Relaxed structures: amorphous Ga24Sb18Se33Te25

A learned potential made each cell by melting and quenching, and DFT then relaxed it at 0 K.

A cell of the glass, with its volume free (Ga24Sb18Se33Te25), relaxed in r2SCAN+rVV10:
100
Lattice="14.5058 0 0 0 14.5058 0 0 0 14.5058" pbc="T T T"
Se 0.014 11.665 0.305
Se 0.886 1.296 0.422
Sb 11.835 1.554 0.378
Ga 4.494 9.549 0.418
Se 9.283 5.728 0.749
Te 9.116 1.516 1.025
Te 2.79 5.045 1.016
Se 6.356 11.014 1.218
Te 10.523 11.997 1.401
Ga 7.431 6.849 1.637
Te 12.116 8.248 1.586
Ga 12.923 10.771 1.871
Se 2.87 8.894 1.993
Te 2.849 12.817 2.149
Se 13.714 4.321 2.222
Ga 0.147 2.152 2.593
Sb 9.9 3.885 2.577
Te 12.851 0.188 2.821
Se 5.806 5.426 2.808
Se 8.036 8.535 3.207
Sb 5.257 12.191 3.308
Ga 10.394 8.144 3.578
Ga 7.529 3.849 3.709
Sb 4.425 9.392 3.944
Sb 8.879 11.514 3.943
Se 6.588 1.597 3.966
Se 13.671 11.374 4.109
Ga 13.109 5.459 4.227
Se 0.396 7.243 4.152
Te 2.021 1.733 4.322
Se 10.854 6.099 4.714
Sb 1.603 12.892 4.65
Ga 11.617 0.636 5.103
Se 3.312 4.966 5.127
Se 10.617 10.04 5.103
Sb 5.432 6.49 5.237
Ga 14.48 9.372 5.213
Se 10.256 2.575 5.407
Ga 8.333 1.104 5.599
Se 9.706 13.547 5.576
Te 2.466 10.228 5.774
Se 7.236 4.621 6.056
Ga 1.391 6.049 6.085
Se 7.017 10.575 6.067
Ga 0.391 1.99 6.312
Te 4.245 13.703 6.327
Sb 5.344 2.72 6.412
Te 13.869 4.432 6.631
Se 13.268 0.33 6.818
Te 12.999 9.236 7.341
Se 7.104 1.337 7.682
Ga 5.697 11.902 7.671
Sb 8.929 10.792 7.861
Se 2.142 2 8.081
Se 2.081 7.184 8.135
Se 1.025 12.349 8.082
Ga 2.582 14.195 8.342
Te 10.065 5.371 8.528
Te 5.026 4.636 8.759
Se 7.976 8.489 8.903
Te 10.286 1.604 8.967
Ga 0.024 8.166 9.039
Te 4.595 9.862 8.956
Se 11.652 12.188 9.034
Te 7.59 12.868 9.176
Ga 2.619 5.202 9.665
Ga 2.613 11.292 9.748
Sb 10.434 7.854 9.853
Ga 13.857 12.247 9.89
Sb 11.884 3.776 9.986
Sb 0.834 3.217 10.307
Se 3.713 13.423 10.383
Ga 11.257 14.097 10.417
Se 13.426 6.809 10.613
Sb 7.333 4.797 10.653
Se 0.602 10.268 10.829
Sb 8.42 2.085 11.138
Sb 6.776 8.609 11.428
Te 13.798 14.415 11.394
Te 3.073 6.91 11.623
Te 3.156 2.454 11.856
Te 9.139 7.065 12.269
Te 11.669 10.159 12.274
Te 7.971 10.973 12.322
Se 9.835 13.922 12.319
Ga 0.537 6.533 12.419
Te 10.553 3.427 12.494
Se 14.312 4.265 12.767
Sb 2.794 14.266 12.819
Se 3.797 10.72 12.961
Te 6.199 3.959 13.138
Ga 14.094 9.891 13.263
Ga 5.774 11.973 13.473
Te 5.49 0.013 13.639
Ga 4.406 5.757 13.669
Sb 12.044 13.381 13.667
Ga 1.681 3.337 14.005
Se 5.946 7.671 14.25
Se 0.525 7.99 14.256
Sb 9.937 9.456 14.398

A cell of the glass, with its volume free (Ga24Sb18Se33Te25), relaxed in r2SCAN+rVV10:
100
Lattice="14.5054 0 0 0 14.5054 0 0 0 14.5054" pbc="T T T"
Sb 11.347 13.968 0.233
Se 14.101 11.273 0.343
Ga 2.018 11.672 0.376
Se 8.791 14.136 0.506
Te 2.924 5.638 0.706
Se 3.574 9.796 0.742
Te 6.741 3.232 1.082
Ga 5.815 10.888 1.12
Se 9.486 5.994 1.212
Ga 2.401 1.173 1.508
Ga 11.679 7.17 1.452
Se 0.297 2.403 1.765
Se 5.418 13.147 1.92
Ga 8.491 1.512 1.996
Se 1.654 13.432 2.139
Sb 6.917 6.92 2.165
Se 0.768 8.151 2.358
Se 11.48 9.375 2.43
Ga 13.802 10.066 2.43
Ga 1.926 4.168 2.567
Se 12.611 5.424 2.724
Te 7.257 9.644 2.915
Ga 3.01 8.99 2.97
Sb 12.169 14.419 3.047
Se 3.736 2.496 3.087
Te 10.7 2.388 3.183
Ga 3.591 12.69 3.413
Se 4.256 7.074 3.701
Ga 14.187 6.623 3.949
Se 7.079 1.265 4.041
Te 13.925 11.712 4.426
Te 10.029 13.035 4.357
Se 3.333 10.658 4.584
Sb 6.668 13.286 4.618
Se 1.26 4.976 4.752
Se 0.657 0.841 4.912
Ga 2.898 1.597 5.175
Sb 11.751 10.003 5.273
Te 6.875 5.464 5.536
Se 4.132 13.958 5.453
Sb 9.535 1.029 5.63
Sb 13.824 2.839 5.822
Ga 5.224 7.687 5.86
Se 13.394 7.94 5.893
Se 9.347 8.599 6.265
Se 12.051 0.746 6.793
Se 5.928 9.734 6.779
Se 10.742 4.805 6.87
Ga 8.945 6.362 6.993
Se 3.242 2.931 7.074
Sb 1.769 12.128 7.084
Te 7.786 13.556 7.431
Ga 12.438 6.318 7.566
Te 3.529 6.61 7.686
Se 11.781 11.228 7.824
Sb 6.693 1.609 7.857
Sb 5.638 4.801 8.086
Te 1.122 9.462 8.111
Sb 0.798 2.869 8.347
Ga 10.012 9.571 8.381
Te 0.192 5.62 8.637
Te 0.176 13.93 8.567
Ga 11.18 1.345 8.95
Ga 6.59 9.05 8.973
Te 3.923 12.392 9.007
Ga 13.252 9.884 9.23
Te 7.618 6.517 9.332
Te 8.845 2.66 9.435
Te 11.635 7.821 9.652
Se 8.339 10.496 9.748
Sb 2.676 0.28 9.772
Se 12.707 2.812 10.092
Sb 5.294 1.578 10.373
Ga 3.585 7.119 10.42
Te 10.926 13.787 10.602
Se 4.932 9.067 10.778
Sb 2.111 10.246 10.8
Te 4.107 4.633 11.008
Se 13.913 11.077 11.238
Te 6.582 13.876 11.447
Ga 12.551 1.033 11.678
Te 1.471 7.69 11.793
Sb 8.721 1.08 12.008
Ga 2.156 14.429 12.315
Se 0.418 4.071 12.39
Sb 8.176 7.982 12.503
Se 10.704 11.054 12.844
Se 3.107 12.317 12.903
Te 7.428 3.818 13.001
Se 14.377 0.154 13.115
Ga 12.793 9.939 13.127
Ga 2.657 4.048 13.189
Sb 9.825 5.675 13.15
Te 12.703 7.367 13.548
Se 7.024 11.135 13.584
Te 3.664 1.587 13.75
Te 11.525 2.263 13.898
Ga 14.191 2.513 13.953
Te 5.964 7.145 14.034
Sb 9.085 9.822 14.484

A cell of the glass, with its volume free (Ga24Sb18Se33Te25), relaxed in r2SCAN+rVV10:
100
Lattice="14.5782 0 0 0 14.5782 0 0 0 14.5782" pbc="T T T"
Sb 0.139 1.477 0.475
Se 8.444 12.11 0.53
Sb 4.363 12.259 0.712
Se 12.078 10.211 0.808
Te 1.607 11.7 1.131
Se 12.68 13.806 1.109
Sb 7.859 6.162 1.177
Sb 2.526 5.836 1.458
Te 5.694 9.976 1.601
Se 12.996 2.96 1.701
Sb 4.637 2.089 1.768
Ga 10.938 8.337 1.8
Te 9.221 1.397 1.884
Sb 2.359 0.36 2.079
Ga 11.824 1 2.505
Ga 12.286 11.957 2.548
Se 9.045 4.765 3.035
Te 5.011 4.532 3.13
Se 2.279 8.493 3.24
Se 8.932 8.708 3.156
Te 5.82 0.114 3.534
Te 12.437 7.008 3.457
Ga 1.584 10.875 3.523
Te 0.865 4.931 3.657
Se 10.185 12.446 3.73
Ga 4.502 9.493 3.788
Ga 9.786 6.638 4.342
Se 13.867 11.277 4.319
Se 1.719 0.301 4.567
Te 5.925 7.526 4.642
Ga 9.439 10.424 4.816
Se 12.303 0.866 4.85
Sb 7.357 2.148 5.027
Ga 13.248 8.997 4.988
Ga 1.693 7.022 5.145
Se 3.401 11.386 5.06
Ga 3.823 13.886 5.096
Sb 3.138 3.84 5.293
Ga 10.618 13.996 5.627
Se 11.136 9.313 6.149
Se 7.57 11.091 6.085
Sb 10.723 3.594 6.381
Se 0.323 8.357 6.54
Sb 12.934 5.48 6.634
Se 3.276 6.033 6.614
Te 8.366 0.168 6.704
Se 5.685 3.249 6.702
Te 0.185 3.376 6.678
Te 9.276 6.052 6.841
Sb 6.869 8.739 6.979
Se 4.536 13.943 7.436
Se 0.236 14.49 7.49
Te 4.469 9.747 7.986
Se 11.113 13.103 7.98
Ga 11.327 10.688 8.095
Ga 5.098 1.616 8.43
Ga 2.398 14.317 8.624
Ga 13.407 13.16 8.939
Te 11.17 2.532 8.986
Se 12.944 6.397 9.023
Te 13.761 10.557 9.032
Sb 14.214 2.153 9.166
Te 9.423 9.386 9.315
Se 2.979 1.842 9.634
Te 5.729 5.896 9.598
Se 7.06 2.121 9.708
Se 2.357 12.307 9.963
Se 7.511 12.816 10.209
Ga 11.658 4.875 10.316
Sb 4.994 8.481 10.45
Sb 2.086 8.214 10.618
Se 2.008 5.609 10.818
Se 13.544 14.333 11.024
Se 9.536 5.621 11.093
Ga 8.9 11.15 11.161
Ga 7.642 0.413 11.253
Ga 10.162 7.899 11.505
Ga 12.848 10.408 11.519
Sb 4.389 13.581 11.522
Sb 4.458 4.856 11.817
Ga 0.882 13.061 11.759
Se 12.46 8.148 12.046
Se 11.054 12.055 12.013
Te 13.178 3.601 12.13
Te 10.039 0.883 12.491
Ga 0.563 5.135 12.789
Te 4.825 11.084 12.766
Se 8.651 9.344 12.893
Se 0.09 11.096 12.884
Se 2.422 14.338 13.098
Sb 2.369 8.931 13.424
Te 6.196 0.541 13.465
Te 4.646 7.029 13.668
Ga 10.172 10.961 13.998
Te 7.188 3.988 14.092
Sb 9.905 3.206 14.274
Te 2.151 3.525 14.298
Ga 8.585 14.337 14.432
Te 10.352 6.665 14.508
Te 0.283 7.123 14.478

A cell of the glass, with its volume free (Ga24Sb18Se33Te25), relaxed in r2SCAN+rVV10:
100
Lattice="14.6214 0 0 0 14.6214 0 0 0 14.6214" pbc="T T T"
Te 2.263 9.867 0.004
Se 9.998 9.024 0.24
Sb 14.512 13.067 0.605
Ga 11.978 7.543 0.724
Se 5.899 0.537 0.947
Ga 7.328 2.526 1.158
Te 10.299 5.551 1.204
Te 12.695 11.04 1.233
Te 6.466 9.765 1.496
Sb 3.362 1.37 1.636
Se 0.45 1.89 1.791
Se 9.255 1.331 1.924
Ga 3.879 9.251 1.944
Sb 11.894 3.409 2.151
Ga 4.356 5.004 2.188
Se 3.146 7.038 2.504
Se 13.417 7.672 2.632
Te 6.919 4.679 2.747
Se 2.967 13.523 2.71
Sb 14.559 4.213 2.995
Te 6.867 11.99 3.133
Sb 0.193 14.252 3.325
Se 11.996 14.455 3.575
Te 10.4 10.312 3.881
Te 3.284 3.45 4.094
Ga 8.718 1.016 4.201
Se 3.236 10.289 4.164
Ga 4.539 12.385 4.178
Se 14.166 11.423 4.322
Ga 11.986 8.148 4.51
Se 6.304 1.182 4.55
Te 6.664 7.928 4.741
Ga 5.769 3.579 4.899
Te 10.154 6.381 4.949
Se 9.037 13.473 5.211
Ga 12.017 1.576 5.325
Se 9.843 2.824 5.341
Sb 11.806 12.388 5.284
Te 14.178 3.005 5.488
Sb 8.332 9.998 5.958
Te 2.957 6.753 6.157
Sb 4.605 9.013 6.208
Sb 1.023 11.478 6.445
Se 13.328 8.5 6.487
Se 1.175 14.071 6.491
Se 5.107 12.789 6.614
Ga 6.114 0.458 6.824
Se 6.507 4.505 6.965
Sb 9.165 7.586 7.271
Ga 9.555 13.805 7.538
Ga 3.211 13.997 7.637
Ga 9.74 2.355 7.738
Te 11.82 0.62 7.793
Se 4.195 1.598 7.775
Sb 12.026 5.171 7.877
Sb 4.353 5.408 8.193
Se 7.907 0.781 8.42
Sb 11.741 7.973 8.48
Te 9.752 11.492 8.564
Te 13.82 11.693 8.647
Se 9.889 4.255 9.106
Se 2.574 9.75 9.151
Te 5.899 7.5 9.399
Te 14.266 4.861 9.599
Se 3.104 13.332 9.986
Ga 3.972 1.057 10.236
Sb 0.245 9.533 10.266
Ga 0.716 13.056 10.426
Se 2.527 2.884 10.595
Se 14.127 0.505 10.826
Se 10.181 0.489 11.074
Sb 4.115 8.921 11.121
Sb 9.044 12.737 11.267
Se 6.012 0.89 11.405
Se 9.725 6.621 11.666
Te 2.663 6.61 11.836
Se 11.457 11.711 11.826
Se 7.614 9.947 11.874
Ga 13.413 4.998 11.997
Ga 12.142 14.148 11.969
Se 0.421 11.372 12.108
Ga 1.165 1.857 12.202
Se 11.546 3.453 12.354
Sb 5.613 5.023 12.597
Te 13.403 7.465 13.106
Ga 8.546 8.104 13.051
Te 7.84 3.177 13.274
Ga 9.829 4.893 13.278
Se 4.743 12.165 13.313
Ga 5.059 14.515 13.325
Se 0.251 3.684 13.542
Te 2.381 0.107 13.674
Ga 6.823 11.19 13.815
Ga 10.76 11.275 14.188
Ga 12.775 2.722 14.378
Te 6.539 6.982 14.379
Te 8.727 12.897 14.435
Te 12.295 0.094 14.511
Te 3.761 3.97 14.477
Sb 1.525 7.154 14.465

A cell of the glass, with its volume free (Ga24Sb18Se33Te25), relaxed in r2SCAN+rVV10:
100
Lattice="14.477 0 0 0 14.477 0 0 0 14.477" pbc="T T T"
Se 14.407 2.376 0.153
Se 7.795 5.904 0.241
Sb 4.145 5.255 0.279
Se 11.905 5.604 0.357
Ga 7.192 8.265 0.38
Ga 14.293 10.952 0.635
Sb 4.87 2.498 1.131
Se 9.441 8.969 1.15
Ga 9.925 6.551 1.273
Te 4.75 12.979 1.398
Se 12.234 11.738 1.821
Se 5.373 8.735 1.946
Te 11.091 1.567 2.007
Te 1.865 10.123 2.087
Se 2.71 5.859 2.334
Ga 13.658 2.366 2.41
Se 2.746 1.778 2.452
Ga 5.788 10.988 2.799
Se 13.299 8.006 3.016
Se 7.999 11.706 3.074
Ga 12.009 13.814 3.182
Ga 2.103 3.848 3.545
Se 10.28 5.684 3.538
Ga 8.83 9.531 3.515
Ga 12.555 10.322 3.792
Se 14.231 4.144 3.903
Se 6.531 4.62 3.852
Te 14.367 0.243 3.956
Sb 3.673 13.782 3.995
Ga 0.752 8.993 4.186
Te 6.285 0.456 4.416
Ga 8.221 6.124 4.73
Se 10.549 12.818 4.726
Ga 11.775 7.267 4.774
Se 7.285 8.295 4.82
Se 4.509 11.27 4.894
Sb 4.461 6.452 4.993
Se 10.698 9.458 5.117
Se 10.074 2.029 5.223
Se 14.376 10.994 5.155
Ga 5.814 2.911 5.444
Se 1.825 7.418 5.585
Te 3.367 3.938 5.914
Sb 13.583 1.843 6.32
Sb 6.571 12.488 6.37
Ga 10.44 14.458 6.428
Te 12.829 5.964 6.811
Se 9.091 5.752 6.948
Te 1.764 0.925 7.001
Ga 9.485 3.336 7.064
Se 12.618 14.189 7.454
Se 7.045 2.817 7.561
Sb 2.424 11.839 7.665
Te 5.261 6.983 7.791
Ga 1.585 8.203 7.925
Se 8.517 14.148 7.955
Ga 7.013 5.197 8.131
Te 4.68 13.521 8.192
Te 13.816 9.528 8.473
Se 3.426 9.609 8.565
Te 11.427 3.36 8.819
Te 1.266 5.778 8.834
Te 7.093 10.366 8.764
Ga 12.509 7.309 9.087
Se 11.264 11.75 9.119
Ga 8.922 12.167 9.279
Te 9.955 8.047 9.452
Te 4.21 3.476 9.573
Sb 2.439 1.263 9.818
Se 1.55 12.653 9.988
Sb 10.43 1.295 10.428
Te 8.137 4.575 10.504
Sb 12.971 14.388 10.473
Se 6.724 1.055 10.744
Sb 3.344 5.917 10.681
Te 0.039 2.303 10.824
Sb 10.986 10.137 11.113
Sb 0 10.914 11.154
Se 13.152 6.104 11.288
Ga 6.562 10.634 11.404
Te 1.776 8.776 11.769
Se 4.846 12.31 11.916
Sb 8.94 6.814 11.981
Te 8.83 11.823 12.05
Sb 6.065 3.16 12.098
Se 10.766 2.846 12.62
Ga 11.172 5.473 12.578
Se 6.037 8.625 12.684
Ga 6.032 14.337 12.707
Te 2.059 4.676 12.913
Te 12.027 13.576 13.114
Te 3.847 1.267 13.312
Sb 14.354 7.347 13.418
Te 1.079 12.679 13.58
Se 12.872 9.449 13.838
Ga 3.48 11.612 13.907
Ga 12.307 1.413 14.154
Sb 8.363 2.643 14.15
Sb 3.573 8.963 14.347
Te 7.991 14.424 14.452

A cell of the glass, with its volume free (Ga24Sb18Se33Te25), relaxed in r2SCAN+rVV10:
100
Lattice="14.678 0 0 0 14.678 0 0 0 14.678" pbc="T T T"
Sb 2.045 7.67 0.013
Ga 5.407 10.877 0.401
Te 10.192 8.012 0.71
Se 4.584 8.552 0.764
Se 7.701 10.58 0.899
Sb 10.4 0.86 1.061
Se 10.046 4.092 1.142
Te 7.629 0.344 1.343
Te 11.104 12.752 1.254
Se 3.215 5.005 1.387
Ga 8.496 12.647 1.757
Se 5.011 12.788 1.93
Ga 3.002 14.133 1.989
Se 13.454 5.732 2.202
Se 0.137 2.151 2.295
Ga 2.21 3.329 2.739
Se 7.38 7.139 2.701
Se 3.956 1.576 2.823
Ga 8.549 4.979 2.821
Ga 11.561 7.008 2.775
Sb 14.003 10.701 2.809
Te 1.488 8.777 2.923
Se 6.857 3.422 3.272
Se 1.441 13.055 3.416
Sb 11.262 1.976 3.688
Se 11.83 9.317 3.704
Ga 0.139 6.68 3.891
Ga 0.297 0.387 4.056
Ga 5.9 12.242 4.115
Se 8.347 12.267 4.294
Sb 5.359 5.164 4.414
Se 5.365 9.971 4.523
Te 10.333 5.773 4.749
Te 1.938 4.902 4.819
Te 12.547 14.446 4.877
Sb 8.387 7.867 4.959
Ga 3.993 1.281 5.22
Se 9.124 1.76 5.199
Sb 2.928 10.464 5.311
Te 14.309 11.258 5.576
Se 5.488 14.03 5.746
Ga 8.02 14.268 5.655
Se 1.629 0.978 6.031
Te 14.078 7.034 6.308
Sb 12.473 9.261 6.344
Te 4.843 3.286 6.57
Se 13.113 3.413 6.615
Te 7.037 5.949 6.598
Ga 0.893 3.275 6.658
Se 3.063 8.364 6.897
Ga 10.007 1.491 7.534
Sb 6.065 8.655 7.682
Te 2.983 12.249 7.797
Sb 12.614 1.037 7.904
Se 8.693 14.153 7.936
Se 9.182 3.57 8.404
Ga 2.192 9.901 8.54
Te 8.833 8.184 8.756
Sb 14.666 12.62 8.806
Se 14.445 10.005 8.854
Ga 13.531 4.193 8.966
Te 6.248 11.537 9.041
Te 1.434 3.958 9.072
Sb 9.031 11.079 9.235
Te 12.337 6.482 9.27
Se 11.981 13.043 9.303
Te 5.48 1.523 9.429
Ga 5.424 9.24 10.202
Se 12.424 2.478 10.365
Se 6.291 5.131 10.431
Ga 10.143 3.388 10.53
Se 3.033 9.143 10.678
Ga 7.946 6.776 10.841
Sb 14.254 7.614 10.999
Sb 7.09 0.095 11.161
Te 0.955 13.053 11.439
Sb 11.072 13.579 11.652
Te 12.251 9.452 11.812
Sb 4.345 0.724 11.865
Te 10.242 5.824 11.854
Te 9.231 11.418 12.027
Se 6.87 8.634 12.112
Ga 2.547 11.001 12.238
Te 8.672 2.185 12.451
Ga 6.699 3.975 12.456
Se 3.423 6.325 12.557
Te 4.874 11.938 12.805
Se 1.145 3.213 13.062
Sb 13.249 12.734 13.378
Te 13.975 6.205 13.525
Ga 5.435 7.285 13.546
Se 5.006 2.64 13.585
Te 13.135 0.825 13.667
Ga 3.129 4.218 13.812
Se 1.143 10.015 13.89
Ga 9.272 5.717 14.271
Se 6.813 5.477 14.436
Sb 12.847 8.624 14.413
Se 2.391 14.382 14.424
Ga 0.78 1.422 14.613
